Relaxed structures from a DFT study of these cases:
- an O vacancy near the interface of amorphous HfO2 on amorphous InGaZn4O7
- an O vacancy with added F near the interface of amorphous HfO2 on amorphous InGaZn4O7

They can include metastable forms and reference structures, such as a clean host or a free molecule. Learned potentials proposed many of the starting structures, and made any amorphous part.

A periodic cell (FGa11Hf40In11O157Zn44, net moment 1 μB), relaxed in r2SCAN:
264
Lattice="11 0 0 0 11 0 0 0 26.5684" pbc="T T T"
O 4.392 8.604 0.115
O 10.941 7.099 0.558
O 2.949 6.463 0.66
In 1.371 2.52 0.858
O 6.742 8.955 0.945
O 9.692 9.466 0.889
Zn 7.339 7.108 1.136
Zn 0.099 10.782 1.057
O 1.879 9.976 1.225
O 6.163 5.55 1.31
Zn 5.924 1.78 1.449
O 1.266 4.485 1.472
Zn 2.868 8.364 1.454
O 5.168 10.988 1.496
In 7.976 10.477 1.635
O 10.795 1.544 2.035
Zn 4.416 6.008 1.985
Zn 3.301 0.059 2.072
Zn 10.143 7.891 2.196
O 7.764 1.42 2.342
O 2.569 1.828 2.447
O 5.364 3.251 2.536
Zn 5.508 9.127 2.552
O 8.871 4.099 2.701
Zn 6.906 4.373 2.695
O 8.407 7.231 2.789
Ga 9.257 2.335 2.861
O 4.202 7.783 2.87
Zn 1.435 5.185 3.217
O 3.432 5.396 3.592
O 0.085 6.51 3.646
O 7.021 9.943 3.597
Zn 0.941 1.833 3.734
In 3.674 3.198 3.69
O 10.265 9.183 3.891
O 3.961 10.523 3.917
In 9.019 5.692 4.151
Zn 5.73 0.24 4.362
O 1.676 3.533 4.393
O 2.174 8.337 4.538
Zn 8.212 8.732 4.533
O 9.979 1.864 4.564
O 7.024 4.907 4.59
Ga 3.578 6.993 4.645
Zn 10.156 10.935 4.748
Ga 0.388 7.957 4.763
O 4.918 2.041 4.978
O 1.291 0.289 5.094
Ga 2.742 10.011 5.139
Zn 6.288 3.35 5.388
O 8.28 7.186 5.664
O 5.05 7.354 5.69
Zn 1.043 4.685 5.9
O 10.04 4.948 5.879
Zn 6.527 6.127 6.131
O 8.884 10.296 6.077
O 2.426 6.074 6.231
Zn 9.523 3.051 6.307
O 5.947 10.8 6.337
O 7.617 2.26 6.395
Ga 1.222 1.36 6.643
O 0.103 7.932 6.569
Zn 5.342 8.952 6.728
Ga 7.649 0.435 6.847
Zn 4.716 1.347 6.774
O 0.545 3.017 6.917
O 5.417 4.466 6.895
O 3.283 9.466 6.853
In 9.477 6.573 7.335
O 2.892 1.123 7.396
Zn 10.245 9.582 7.385
Zn 3.763 5.262 7.486
Zn 1.99 7.64 7.55
O 0.088 0.351 7.699
O 7.61 5.605 7.929
F 8.976 3.172 8.304
In 6.849 3.562 8.318
O 6.352 8.337 8.321
Ga 2.701 10.441 8.447
O 5.3 2.059 8.495
O 7.688 0.262 8.678
Zn 0.665 3.935 8.689
O 10.774 5.653 8.735
O 9.42 8.411 8.746
O 3.49 6.912 8.821
O 1.447 9.099 8.81
O 2.661 4.171 8.856
Zn 3.351 2.376 9.187
Ga 0.301 0.953 9.447
Zn 4.652 8.35 9.421
Zn 5.779 0.538 9.564
In 6.711 6.433 9.597
O 4.244 10.242 9.565
O 2.103 0.714 9.807
In 7.716 9.346 9.762
O 0.057 2.646 9.952
O 5.317 4.949 10.096
In 10.949 8.973 10.305
Zn 8.279 1.385 10.373
In 3.285 5.527 10.44
O 10.102 10.935 10.353
O 7.331 3.127 10.463
Ga 10.295 5.933 10.464
O 6.079 8.017 10.835
O 8.435 6.139 10.855
O 4.045 2.124 11.037
O 6.937 0.001 11.062
O 0.53 7.145 11.101
Zn 5.553 3.38 11.328
In 3.349 0.005 11.502
O 8.951 8.898 11.486
Zn 8.407 4.283 11.626
O 10.396 4.593 11.75
Zn 10.796 2.676 11.84
O 1.589 9.829 11.93
O 2.28 4.626 12.093
O 3.707 6.924 12.09
Zn 2.068 7.987 12.163
Zn 9.417 10.665 12.217
O 9.101 1.636 12.273
Zn 2.734 2.693 12.4
Zn 8.302 7.401 12.513
Ga 5.181 7.968 12.521
O 4.72 9.756 12.572
Zn 6.393 10.795 12.905
O 1.032 1.842 13.044
Zn 0.577 5.486 13.061
O 5.144 4.017 13.17
O 6.538 7.049 13.406
O 3.729 0.96 13.454
O 8.187 4.132 13.574
Zn 3.502 5.147 13.6
Zn 1.051 10.898 13.688
O 6.552 1.616 13.775
Ga 8.272 2.295 13.833
O 1.384 7.163 13.777
O 9.533 6.704 13.88
O 10.206 10.017 13.867
Zn 6.479 5.104 13.965
Zn 10.737 8.162 14.303
O 7.15 9.607 14.279
O 2.968 3.233 14.419
Zn 4.085 10.29 14.59
Hf 4.819 2.253 14.662
O 10.95 4.31 14.651
O 4.507 8.252 14.745
O 2.176 9.786 14.906
Hf 1.153 2.734 15.019
O 9.296 1.549 15.171
Hf 9.28 5.287 15.326
O 3.118 5.798 15.421
Hf 2.571 7.754 15.406
Hf 8.732 10.357 15.353
Hf 6.497 7.865 15.506
O 7.256 5.916 15.607
O 0.952 0.919 15.681
O 4.773 0.71 16.023
O 5.138 3.789 16.033
O 0.63 7.985 16.147
O 8.454 8.371 16.106
O 8.216 3.794 16.254
O 7.537 0.475 16.555
O 10.223 10.034 16.625
O 1.875 3.345 16.852
Hf 1.29 10.296 16.874
O 5.362 6.549 17.021
O 5.871 9.097 17.016
Hf 3.427 4.666 17.088
O 9.811 6.043 17.124
Hf 8.75 2.08 17.204
O 2.881 8.765 17.204
Hf 6.609 4.721 17.37
Hf 10.066 8.054 17.433
Hf 5.841 0.065 17.66
O 1.952 0.68 18.128
O 10.271 3.522 18.067
Hf 4.46 7.922 18.185
O 10.143 1.042 18.323
O 7.246 2.838 18.319
O 2.975 6.207 18.337
Hf 0.922 2.296 18.531
O 4.892 4.25 18.505
O 0.302 9.388 18.646
O 7.691 5.818 18.767
O 8.747 8.641 18.93
O 7.48 0.244 19.021
O 4.717 9.871 18.971
O 5.09 1.477 19.222
Hf 9.58 5.098 19.189
O 2.305 3.76 19.3
O 0.294 6.824 19.354
Hf 9.355 10.587 19.571
O 5.625 7.399 19.827
Hf 4.184 3.207 20.085
Hf 1.852 5.65 20.096
Hf 7.202 1.959 20.284
Hf 7.658 7.634 20.28
O 8.643 3.609 20.375
Hf 1.055 8.737 20.358
O 0.624 1.963 20.539
O 2.748 7.556 20.638
O 2.392 10.271 20.601
Hf 4.352 10.943 20.571
O 10.941 4.648 20.748
O 8.964 1.095 20.862
O 8.972 6.365 20.979
O 5.902 3.376 21.119
O 10.876 10.315 21.065
O 3.333 1.637 21.212
O 3.614 5.018 21.196
O 8.348 9.488 21.302
O 6.165 0.496 21.439
Hf 10.001 2.712 21.571
Hf 4.69 7.335 21.659
Hf 1.579 0.68 21.859
O 4.721 9.406 21.895
O 10.968 7.961 22.065
O 6.713 7.938 22.151
O 1.413 5.912 22.321
Hf 10.244 5.871 22.48
O 5.772 5.846 22.647
O 7.888 2.522 22.716
Hf 6.626 9.99 22.679
Hf 9.909 9.821 22.862
O 10.839 1.141 22.966
O 1.788 3.244 22.995
Hf 6.535 4.023 22.963
Hf 2.993 4.69 23.144
O 1.603 9.719 23.068
O 10.338 3.913 23.203
O 3.579 7.238 23.367
O 8.287 5.409 23.515
Hf 1.555 7.699 23.458
O 4.639 3.458 23.644
O 8.297 10.841 23.576
O 2.345 0.967 23.83
O 8.862 8.2 23.765
Hf 7.111 7.054 24.096
O 5.742 0.605 24.251
Hf 0.575 2.449 24.484
O 10.98 6.697 24.486
O 6.096 8.879 24.496
Hf 7.746 1.438 24.664
Hf 4.035 1.852 24.831
O 10.755 9.661 24.782
Zn 9.141 4.084 24.866
O 2.481 5.63 24.875
O 7.158 3.516 25.014
O 9.53 2.127 25.118
Hf 1.83 10.398 25.101
O 5.601 6.09 25.248
O 2.14 8.363 25.289
Hf 3.906 7.132 25.486
O 2.434 2.864 25.646
O 0.011 4.074 25.74
Hf 9.845 8.071 25.659
O 3.688 0.019 25.764
O 8.162 7.008 25.924
O 0.765 0.89 26.047
Hf 5.578 10.158 26.069
O 7.321 0.341 26.332
Zn 5.921 4.421 26.281
O 5.187 2.606 26.371
Hf 1.095 5.642 26.402

A periodic cell (FGa11Hf40In11O157Zn44, charge +1), relaxed in r2SCAN:
264
Lattice="11 0 0 0 11 0 0 0 26.5684" pbc="T T T"
O 4.398 8.602 0.13
O 10.942 7.097 0.558
O 2.955 6.461 0.665
In 1.403 2.51 0.852
O 9.698 9.466 0.883
O 6.738 8.937 0.972
Zn 7.337 7.092 1.14
Zn 0.124 10.772 1.051
O 6.181 5.523 1.316
O 1.884 9.961 1.325
Zn 5.935 1.778 1.442
O 1.278 4.473 1.473
Zn 2.877 8.351 1.469
O 5.186 10.973 1.505
In 7.984 10.474 1.63
O 10.818 1.547 2
Zn 4.426 5.996 1.98
Zn 3.32 0.053 2.093
Zn 10.148 7.891 2.193
O 7.784 1.419 2.321
O 2.599 1.829 2.453
O 5.393 3.231 2.569
Zn 5.506 9.142 2.587
O 8.873 4.084 2.722
Zn 6.918 4.356 2.716
O 8.411 7.22 2.791
Ga 9.283 2.315 2.851
O 4.232 7.763 2.883
Zn 1.451 5.16 3.222
O 3.448 5.384 3.596
O 7.044 9.945 3.604
Zn 0.968 1.819 3.715
In 3.695 3.195 3.717
O 0.096 6.482 3.655
O 10.279 9.152 3.889
O 4.012 10.492 3.926
In 9.035 5.683 4.151
Zn 5.77 0.258 4.381
O 1.694 3.519 4.415
O 10.054 1.828 4.523
O 2.195 8.322 4.545
O 7.03 4.889 4.611
Ga 3.598 6.981 4.642
Zn 8.228 8.738 4.556
Zn 10.174 10.909 4.74
Ga 0.41 7.934 4.76
O 4.925 2.035 5.002
O 1.323 0.271 5.085
Ga 2.767 9.999 5.135
Zn 6.352 3.295 5.422
O 8.253 7.165 5.664
O 5.048 7.332 5.726
Zn 1.024 4.67 5.907
O 10.022 4.934 5.891
O 7.722 2.116 6.135
Zn 6.532 6.106 6.14
O 8.901 10.223 6.062
O 2.412 6.066 6.237
Zn 9.495 3.026 6.287
O 5.949 10.779 6.355
Ga 1.216 1.357 6.618
O 0.103 7.899 6.565
Zn 5.338 8.942 6.748
Ga 7.676 0.4 6.812
Zn 4.716 1.319 6.781
O 0.507 3 6.927
O 5.409 4.479 6.886
O 3.282 9.462 6.862
In 9.468 6.56 7.342
O 2.882 1.131 7.396
Zn 10.27 9.552 7.381
Zn 3.742 5.277 7.478
Zn 2 7.648 7.543
O 0.087 0.332 7.671
O 7.561 5.674 7.95
F 8.733 3.159 8.238
O 6.345 8.389 8.368
Ga 2.681 10.456 8.44
O 5.28 2.076 8.494
In 6.687 3.7 8.479
O 7.699 0.287 8.653
Zn 0.655 3.916 8.699
O 10.74 5.621 8.742
O 9.426 8.399 8.75
O 3.5 6.922 8.834
O 1.443 9.104 8.804
O 2.648 4.172 8.862
Zn 3.329 2.37 9.182
Ga 0.261 0.948 9.416
Zn 5.792 0.544 9.539
Zn 4.635 8.384 9.458
In 6.721 6.522 9.642
O 4.221 10.279 9.57
O 2.064 0.748 9.804
In 7.75 9.393 9.758
O 10.888 2.63 9.897
O 5.357 4.936 10.043
Zn 8.294 1.427 10.34
In 10.955 8.968 10.311
O 10.088 10.913 10.338
In 3.301 5.527 10.438
O 7.313 3.137 10.535
Ga 10.291 5.934 10.47
O 8.435 6.151 10.876
O 6.037 8.056 10.886
O 6.944 0.026 11.04
O 4.032 2.139 11.04
O 0.538 7.138 11.094
Zn 5.548 3.371 11.386
In 3.329 0.017 11.488
O 8.948 8.901 11.492
Zn 8.411 4.303 11.657
O 10.404 4.587 11.748
Zn 10.787 2.664 11.812
O 1.591 9.821 11.921
O 2.29 4.619 12.08
O 3.71 6.914 12.103
Zn 2.065 7.977 12.164
Zn 9.417 10.671 12.215
O 9.095 1.629 12.272
Zn 2.732 2.696 12.411
Zn 8.301 7.421 12.536
Ga 5.159 7.984 12.591
O 4.718 9.799 12.59
Zn 6.422 10.806 12.886
O 1.023 1.846 13.02
Zn 0.566 5.482 13.068
O 5.135 4.041 13.188
O 6.547 7.05 13.423
O 3.687 0.975 13.45
O 8.188 4.132 13.594
Zn 3.489 5.166 13.603
Zn 1.05 10.896 13.687
O 6.536 1.632 13.763
Ga 8.269 2.291 13.832
O 1.386 7.151 13.778
O 9.54 6.697 13.883
O 10.21 10.013 13.864
Zn 6.486 5.112 13.979
Zn 10.737 8.159 14.304
O 7.16 9.614 14.265
O 2.961 3.23 14.403
O 10.949 4.304 14.649
Zn 4.087 10.295 14.568
Hf 4.819 2.271 14.679
O 4.513 8.247 14.698
O 2.191 9.773 14.887
Hf 1.141 2.724 15.01
O 9.299 1.551 15.17
Hf 9.284 5.281 15.334
O 3.115 5.791 15.433
Hf 2.571 7.748 15.409
Hf 8.737 10.36 15.351
Hf 6.515 7.864 15.518
O 0.958 0.897 15.646
O 7.265 5.916 15.621
O 4.765 0.696 15.994
O 5.124 3.781 16.044
O 0.634 7.992 16.142
O 8.46 8.373 16.104
O 8.214 3.792 16.259
O 7.528 0.483 16.54
O 10.226 10.035 16.629
O 1.868 3.336 16.832
Hf 1.297 10.292 16.868
O 5.365 6.566 17.013
O 5.864 9.109 17
Hf 3.412 4.666 17.115
O 9.819 6.043 17.128
Hf 8.741 2.079 17.208
O 2.892 8.772 17.19
Hf 6.611 4.727 17.38
Hf 10.078 8.051 17.445
Hf 5.839 0.072 17.654
O 1.951 0.689 18.107
O 10.267 3.52 18.07
Hf 4.464 7.927 18.187
O 10.148 1.041 18.313
O 7.242 2.847 18.322
O 2.976 6.227 18.34
Hf 0.921 2.303 18.527
O 4.894 4.266 18.509
O 0.315 9.388 18.642
O 7.691 5.822 18.763
O 8.748 8.644 18.926
O 7.484 0.256 19.006
O 4.725 9.877 18.967
O 5.088 1.483 19.211
Hf 9.579 5.106 19.191
O 2.313 3.783 19.264
O 0.29 6.828 19.346
Hf 9.354 10.588 19.566
O 5.626 7.405 19.83
Hf 4.185 3.216 20.088
Hf 1.847 5.66 20.102
Hf 7.2 1.967 20.284
Hf 7.656 7.647 20.287
O 8.644 3.618 20.375
Hf 1.058 8.75 20.365
O 0.625 1.974 20.53
O 2.743 7.56 20.649
O 2.392 10.286 20.585
Hf 4.352 10.952 20.564
O 10.942 4.654 20.749
O 8.968 1.104 20.848
O 8.971 6.373 20.973
O 5.901 3.381 21.119
O 10.871 10.321 21.058
O 3.332 1.65 21.197
O 3.603 5.009 21.203
O 8.344 9.497 21.297
O 6.165 0.502 21.433
Hf 10.002 2.72 21.569
Hf 4.69 7.345 21.665
Hf 1.581 0.694 21.851
O 4.716 9.415 21.893
O 10.964 7.964 22.065
O 6.711 7.95 22.158
O 1.409 5.912 22.324
Hf 10.235 5.882 22.483
O 5.781 5.853 22.647
O 7.89 2.52 22.704
Hf 6.615 10.004 22.688
Hf 9.904 9.831 22.857
O 10.838 1.137 22.96
O 1.761 3.239 22.976
Hf 6.536 4.027 22.966
O 1.612 9.717 23.041
Hf 2.976 4.68 23.149
O 10.328 3.916 23.206
O 3.581 7.232 23.369
O 8.295 5.432 23.505
Hf 1.555 7.697 23.457
O 4.634 3.463 23.643
O 8.294 10.85 23.571
O 2.364 0.972 23.808
O 8.856 8.213 23.772
Hf 7.11 7.06 24.101
O 5.741 0.598 24.248
Hf 0.564 2.448 24.487
O 10.979 6.704 24.484
O 6.08 8.877 24.502
Hf 7.748 1.446 24.668
O 10.769 9.659 24.767
Hf 4.053 1.865 24.854
Zn 9.138 4.086 24.869
O 2.475 5.636 24.878
O 7.174 3.529 24.994
O 9.536 2.113 25.12
Hf 1.839 10.406 25.055
O 5.604 6.089 25.26
O 2.157 8.379 25.281
Hf 3.908 7.131 25.487
O 2.417 2.876 25.62
O 0.001 4.08 25.738
Hf 9.851 8.079 25.656
O 3.682 0.018 25.77
O 8.157 7.027 25.934
O 0.788 0.876 26.038
Hf 5.568 10.161 26.063
O 7.317 0.327 26.327
Zn 5.921 4.395 26.271
O 5.16 2.593 26.389
Hf 1.093 5.633 26.408

A periodic cell (FGa11Hf40In11O157Zn44, charge -1), relaxed in r2SCAN:
264
Lattice="11 0 0 0 11 0 0 0 26.5684" pbc="T T T"
O 4.389 8.591 0.13
O 10.947 7.093 0.549
O 2.957 6.451 0.662
In 1.45 2.501 0.844
O 6.752 8.948 0.942
O 9.713 9.471 0.859
Zn 0.145 10.767 1.039
Zn 7.338 7.093 1.126
O 6.175 5.524 1.31
Zn 5.903 1.783 1.447
O 1.878 9.951 1.4
O 1.288 4.463 1.488
Zn 2.881 8.348 1.472
O 5.17 10.972 1.507
In 7.986 10.482 1.594
O 10.85 1.554 1.967
Zn 4.434 5.995 1.984
Zn 3.322 0.048 2.132
Zn 10.171 7.905 2.185
O 7.809 1.433 2.259
O 2.607 1.839 2.473
O 5.396 3.221 2.602
Zn 5.527 9.143 2.562
O 8.899 4.099 2.699
Zn 6.924 4.352 2.705
Ga 9.305 2.333 2.761
O 8.428 7.245 2.77
O 4.24 7.772 2.883
Zn 1.448 5.151 3.248
O 3.443 5.399 3.604
O 0.108 6.497 3.65
O 7.048 9.976 3.591
Zn 0.984 1.831 3.716
In 3.706 3.208 3.737
O 10.303 9.162 3.882
O 4.006 10.513 3.962
In 9.026 5.711 4.132
Zn 5.77 0.267 4.397
O 10.052 1.832 4.452
O 1.704 3.522 4.461
Zn 8.234 8.745 4.505
O 7.057 4.899 4.611
Ga 3.603 7.003 4.636
O 2.198 8.339 4.567
Zn 10.178 10.916 4.721
Ga 0.414 7.936 4.771
O 4.911 2.034 5.029
O 1.312 0.29 5.113
Ga 2.762 10.016 5.16
Zn 6.328 3.325 5.414
O 8.288 7.203 5.642
O 5.048 7.373 5.718
O 10.032 4.943 5.871
Zn 9.447 3.032 6.023
Zn 1.044 4.672 5.979
O 7.712 2.103 6.069
Zn 6.515 6.133 6.108
O 8.925 10.254 6.063
O 2.42 6.082 6.242
O 5.959 10.791 6.375
O 0.126 7.907 6.582
Ga 1.207 1.358 6.657
Ga 7.688 0.416 6.812
Zn 4.724 1.339 6.808
Zn 5.351 8.959 6.764
O 0.425 2.975 6.915
O 5.388 4.465 6.869
O 3.282 9.485 6.888
In 9.43 6.602 7.32
O 2.877 1.147 7.428
Zn 10.266 9.55 7.369
Zn 3.712 5.226 7.48
Zn 2.061 7.681 7.543
O 0.103 0.308 7.708
O 7.525 5.726 7.956
F 8.737 3.302 8.091
O 6.359 8.451 8.396
O 5.302 2.08 8.511
In 6.624 3.766 8.482
Ga 2.692 10.487 8.471
Zn 10.749 3.709 8.584
O 7.763 0.331 8.655
O 10.616 5.584 8.749
O 9.438 8.395 8.75
O 1.475 9.12 8.84
O 2.7 4.2 8.861
O 3.525 6.971 8.851
Zn 3.315 2.427 9.196
Ga 0.251 0.849 9.471
Zn 4.646 8.427 9.488
Zn 5.83 0.598 9.594
O 4.225 10.327 9.598
In 6.725 6.558 9.661
In 7.784 9.427 9.761
O 2.039 0.813 9.85
O 10.439 2.405 9.936
O 5.379 4.958 10.069
Zn 8.408 1.487 10.296
In 10.98 8.899 10.32
In 3.274 5.525 10.407
O 10.117 10.788 10.389
O 7.331 3.146 10.502
Ga 10.275 5.924 10.498
O 8.428 6.13 10.91
O 6.04 8.065 10.909
O 4.06 2.131 11.042
O 7.001 0.042 11.05
O 0.576 7.078 11.086
Zn 5.558 3.38 11.376
In 3.349 0.029 11.523
O 8.934 8.841 11.503
Zn 8.391 4.29 11.677
O 10.41 4.534 11.726
Zn 10.739 2.615 11.863
O 1.624 9.801 11.93
O 2.283 4.621 12.086
O 3.721 6.885 12.117
Zn 2.097 7.967 12.188
Zn 9.358 10.617 12.23
O 9.076 1.576 12.331
Zn 2.737 2.704 12.394
Zn 8.279 7.398 12.568
Ga 5.159 7.972 12.605
O 4.729 9.781 12.597
Zn 6.421 10.794 12.887
O 1.036 1.824 12.994
Zn 0.596 5.443 13.054
O 5.141 4.019 13.19
O 6.536 7.022 13.442
O 3.702 0.969 13.467
O 8.185 4.105 13.604
Zn 3.499 5.163 13.593
Zn 1.047 10.864 13.681
O 6.533 1.609 13.791
O 1.387 7.133 13.782
Ga 8.262 2.264 13.874
O 9.541 6.667 13.892
O 10.211 9.978 13.867
Zn 6.477 5.084 14.007
Zn 10.739 8.128 14.32
O 7.176 9.593 14.26
O 2.952 3.235 14.407
O 10.946 4.277 14.631
Zn 4.085 10.286 14.59
Hf 4.801 2.249 14.674
O 4.517 8.223 14.712
O 2.189 9.743 14.89
Hf 1.148 2.703 14.998
O 9.312 1.532 15.204
Hf 9.286 5.251 15.341
O 3.118 5.775 15.434
Hf 2.577 7.729 15.421
Hf 8.745 10.336 15.359
Hf 6.511 7.846 15.531
O 0.977 0.869 15.617
O 7.272 5.897 15.631
O 4.757 0.701 16.026
O 5.116 3.778 16.044
O 8.462 8.356 16.113
O 0.643 7.955 16.157
O 8.206 3.76 16.258
O 7.524 0.461 16.536
O 10.242 10.005 16.623
O 1.847 3.321 16.825
Hf 1.304 10.281 16.866
O 5.376 6.569 17.015
O 5.865 9.105 17.004
Hf 3.401 4.644 17.11
O 9.821 6.026 17.125
Hf 8.728 2.055 17.239
O 2.897 8.77 17.197
Hf 6.609 4.71 17.386
Hf 10.089 8.034 17.459
Hf 5.84 0.072 17.661
O 1.95 0.688 18.093
O 10.258 3.509 18.071
Hf 4.466 7.918 18.195
O 10.16 1.025 18.303
O 7.239 2.858 18.344
O 2.976 6.219 18.323
Hf 0.914 2.297 18.523
O 4.887 4.265 18.507
O 0.319 9.383 18.649
O 7.688 5.81 18.752
O 8.741 8.652 18.915
O 7.504 0.29 18.998
O 4.736 9.87 18.973
O 5.084 1.479 19.209
O 2.313 3.783 19.244
Hf 9.573 5.102 19.189
O 0.285 6.827 19.326
Hf 9.361 10.59 19.57
O 5.63 7.404 19.834
Hf 4.187 3.216 20.09
Hf 1.842 5.654 20.096
Hf 7.21 1.975 20.326
Hf 7.658 7.669 20.298
O 8.653 3.624 20.382
Hf 1.065 8.752 20.375
O 0.633 1.977 20.523
O 2.751 7.556 20.623
O 2.392 10.292 20.566
Hf 4.352 10.954 20.562
O 10.948 4.654 20.739
O 8.986 1.105 20.85
O 8.98 6.388 20.946
O 5.895 3.398 21.116
O 10.878 10.324 21.058
O 3.333 1.651 21.193
O 3.581 4.993 21.198
O 8.349 9.496 21.283
O 6.163 0.496 21.426
Hf 10.016 2.725 21.571
Hf 4.686 7.352 21.673
Hf 1.584 0.693 21.85
O 4.702 9.423 21.896
O 10.955 7.967 22.061
O 6.704 7.967 22.162
O 1.404 5.918 22.316
Hf 10.216 5.879 22.483
O 5.752 5.86 22.638
O 7.854 2.515 22.664
Hf 6.587 10.021 22.722
O 10.84 1.133 22.947
Hf 9.883 9.844 22.85
O 1.74 3.235 22.96
Hf 6.546 4.046 22.982
O 1.647 9.702 23.015
Hf 2.959 4.662 23.148
O 10.304 3.923 23.205
O 3.567 7.249 23.366
O 8.277 5.464 23.451
Hf 1.538 7.691 23.464
O 4.627 3.463 23.636
O 8.283 10.868 23.552
O 2.361 0.972 23.793
O 8.835 8.242 23.778
Hf 7.104 7.057 24.099
O 5.73 0.575 24.223
Hf 0.548 2.44 24.489
O 10.953 6.698 24.472
O 6.057 8.869 24.507
Hf 7.757 1.478 24.663
O 10.78 9.647 24.735
Hf 4.067 1.863 24.859
Zn 9.147 4.112 24.903
O 2.455 5.645 24.867
O 7.187 3.552 24.977
Hf 1.849 10.403 25.024
O 9.547 2.074 25.101
O 5.594 6.085 25.248
O 2.142 8.376 25.286
Hf 3.905 7.131 25.483
O 2.406 2.886 25.596
Hf 9.845 8.078 25.649
O 10.994 4.079 25.746
O 3.674 0.004 25.761
O 8.175 6.995 25.915
O 0.812 0.86 26.03
Hf 5.563 10.155 26.078
O 7.308 0.331 26.297
Zn 5.915 4.377 26.273
O 5.124 2.575 26.38
Hf 1.097 5.622 26.421
